Relaxed structures: P4/mmm FeNi(100) on Fm-3m MgS(100)

3 cells of FeNi(100) on 2 of MgS(100), with [001] along [011]; the film is strained by +3.6% and −2.2% in the plane and −0.8% along its normal. The learned potential PET-MAD placed the film on the substrate, for up to three pairs of terminations. DFT then relaxed up to 6 Å on each side of the interface, with the rest of the substrate held and the rest of the film rigid, and the same atoms of each slab alone.

The interface (15 Fe, 14 Mg, 15 Ni and 14 S atoms), relaxed in r2SCAN+rVV10:
58
Lattice="3.6629 0 0 0 7.3259 0 0 0 43.2" pbc="T T F"
S 1.83 1.828 7.211
S 1.83 5.491 7.211
Mg 3.66 3.662 7.394
Mg 3.66 7.325 7.394
Mg 1.831 1.831 9.822
Mg 1.831 5.494 9.822
S 3.662 3.66 9.902
S 3.662 7.323 9.902
Mg 0 0 12.466
S 1.831 1.831 12.466
Mg 0 3.663 12.466
S 1.831 5.494 12.466
S 0 0 15.056
Mg 1.831 1.831 15.056
S 0 3.663 15.056
Mg 1.831 5.494 15.056
Mg 0 0 17.646
S 1.831 1.831 17.646
Mg 0 3.663 17.646
S 1.831 5.494 17.646
Mg 1.833 1.834 20.241
Mg 1.833 5.497 20.177
S 0.001 0.027 20.257
S 0.001 3.641 20.257
S 1.834 5.5 22.666
Mg 0.003 3.732 22.946
Mg 0.003 7.269 22.949
S 1.834 1.838 22.976
Ni 1.834 0.643 24.915
Ni 1.834 3.04 24.914
Ni 1.834 5.505 24.865
Fe 0.002 4.279 26.04
Fe 0.002 6.731 26.041
Fe 0.002 1.842 26.089
Ni 1.834 0.612 27.324
Ni 1.834 3.075 27.323
Ni 1.834 5.506 27.298
Fe 0.002 1.844 28.573
Fe 0.002 4.29 28.559
Fe 0.002 6.724 28.559
Ni 1.833 0.624 29.788
Ni 1.833 3.065 29.788
Ni 1.833 5.507 29.775
Fe 0.002 1.845 31.017
Fe 0.002 4.287 31.017
Fe 0.002 6.729 31.017
Ni 1.833 0.624 32.257
Ni 1.833 3.066 32.257
Ni 1.833 5.508 32.257
Fe 0.002 1.845 33.496
Fe 0.002 4.287 33.496
Fe 0.002 6.729 33.496
Ni 1.833 0.624 34.736
Ni 1.833 3.066 34.736
Ni 1.833 5.508 34.736
Fe 0.002 1.845 35.976
Fe 0.002 4.287 35.976
Fe 0.002 6.729 35.976

The strained slab of P4/mmm FeNi(100) alone (15 Fe and 15 Ni atoms), relaxed in r2SCAN+rVV10:
30
Lattice="3.6629 0 0 0 7.3259 0 0 0 25.6" pbc="T T F"
Ni 1.832 0.626 7.331
Ni 1.832 3.068 7.331
Ni 1.832 5.51 7.331
Fe 0 1.846 8.418
Fe 0 4.288 8.418
Fe 0 6.73 8.418
Ni 1.832 0.625 9.716
Ni 1.832 3.067 9.716
Ni 1.832 5.509 9.716
Fe 0.001 1.846 10.974
Fe 0.001 4.288 10.974
Fe 0.001 6.73 10.974
Ni 1.832 0.625 12.189
Ni 1.832 3.067 12.189
Ni 1.832 5.509 12.189
Fe 0.001 1.846 13.42
Fe 0.001 4.288 13.42
Fe 0.001 6.73 13.42
Ni 1.832 0.625 14.66
Ni 1.832 3.067 14.66
Ni 1.832 5.509 14.66
Fe 0.001 1.846 15.899
Fe 0.001 4.288 15.899
Fe 0.001 6.73 15.899
Ni 1.832 0.625 17.139
Ni 1.832 3.067 17.139
Ni 1.832 5.509 17.139
Fe 0.001 1.846 18.378
Fe 0.001 4.288 18.378
Fe 0.001 6.73 18.378

The interface (15 Fe, 14 Mg, 15 Ni and 14 S atoms), relaxed in r2SCAN+rVV10:
58
Lattice="3.6629 0 0 0 7.3259 0 0 0 43.2" pbc="T T F"
S 1.83 1.828 7.128
S 1.83 5.491 7.128
Mg 3.66 3.662 7.312
Mg 3.66 7.325 7.312
Mg 1.831 1.831 9.74
Mg 1.831 5.494 9.74
S 3.662 3.66 9.819
S 3.662 7.323 9.819
Mg 0 0 12.383
S 1.831 1.831 12.383
Mg 0 3.663 12.383
S 1.831 5.494 12.383
S 0 0 14.973
Mg 1.831 1.831 14.973
S 0 3.663 14.973
Mg 1.831 5.494 14.973
Mg 0 0 17.564
S 1.831 1.831 17.564
Mg 0 3.663 17.564
S 1.831 5.494 17.564
Mg 1.831 1.822 20.098
S 0 3.682 20.183
Mg 1.831 5.497 20.174
S 0 7.305 20.185
S 1.832 1.827 22.597
Mg 0 0.037 22.913
Mg 0 3.618 22.851
S 1.831 5.485 22.891
Fe 1.831 1.812 24.881
Fe 1.831 4.271 25.056
Fe 1.831 6.673 25.077
Ni 0 0.566 26.033
Ni 0 3.017 26.027
Ni 0 5.452 26.185
Fe 1.831 1.761 27.322
Fe 1.831 4.197 27.402
Fe 1.831 6.649 27.419
Ni 0 0.528 28.578
Ni 0 2.957 28.574
Ni 0 5.405 28.637
Fe 1.831 1.728 29.822
Fe 1.831 4.163 29.861
Fe 1.831 6.615 29.87
Ni 0 0.498 31.064
Ni 0 2.94 31.064
Ni 0 5.381 31.064
Fe 1.831 1.719 32.303
Fe 1.831 4.16 32.303
Fe 1.831 6.602 32.303
Ni 0 0.498 33.543
Ni 0 2.94 33.543
Ni 0 5.381 33.543
Fe 1.831 1.719 34.783
Fe 1.831 4.16 34.783
Fe 1.831 6.602 34.783
Ni 0 0.498 36.022
Ni 0 2.94 36.022
Ni 0 5.381 36.022

The strained slab of P4/mmm FeNi(100) alone (15 Fe and 15 Ni atoms), relaxed in r2SCAN+rVV10:
30
Lattice="3.6629 0 0 0 7.3259 0 0 0 25.6" pbc="T T F"
Fe 1.833 1.421 7.373
Fe 1.833 3.863 7.373
Fe 1.833 6.305 7.373
Ni 0.001 0.2 8.445
Ni 0.001 2.642 8.445
Ni 0.001 5.084 8.445
Fe 1.833 1.422 9.724
Fe 1.833 3.864 9.724
Fe 1.833 6.306 9.724
Ni 0.001 0.202 10.957
Ni 0.001 2.644 10.957
Ni 0.001 5.085 10.957
Fe 1.833 1.424 12.209
Fe 1.833 3.866 12.209
Fe 1.833 6.308 12.209
Ni 0.001 0.204 13.42
Ni 0.001 2.646 13.42
Ni 0.001 5.088 13.42
Fe 1.832 1.425 14.66
Fe 1.832 3.866 14.66
Fe 1.832 6.309 14.66
Ni 0.001 0.204 15.899
Ni 0.001 2.646 15.899
Ni 0.001 5.088 15.899
Fe 1.832 1.425 17.139
Fe 1.832 3.866 17.139
Fe 1.832 6.309 17.139
Ni 0.001 0.204 18.378
Ni 0.001 2.646 18.378
Ni 0.001 5.088 18.378
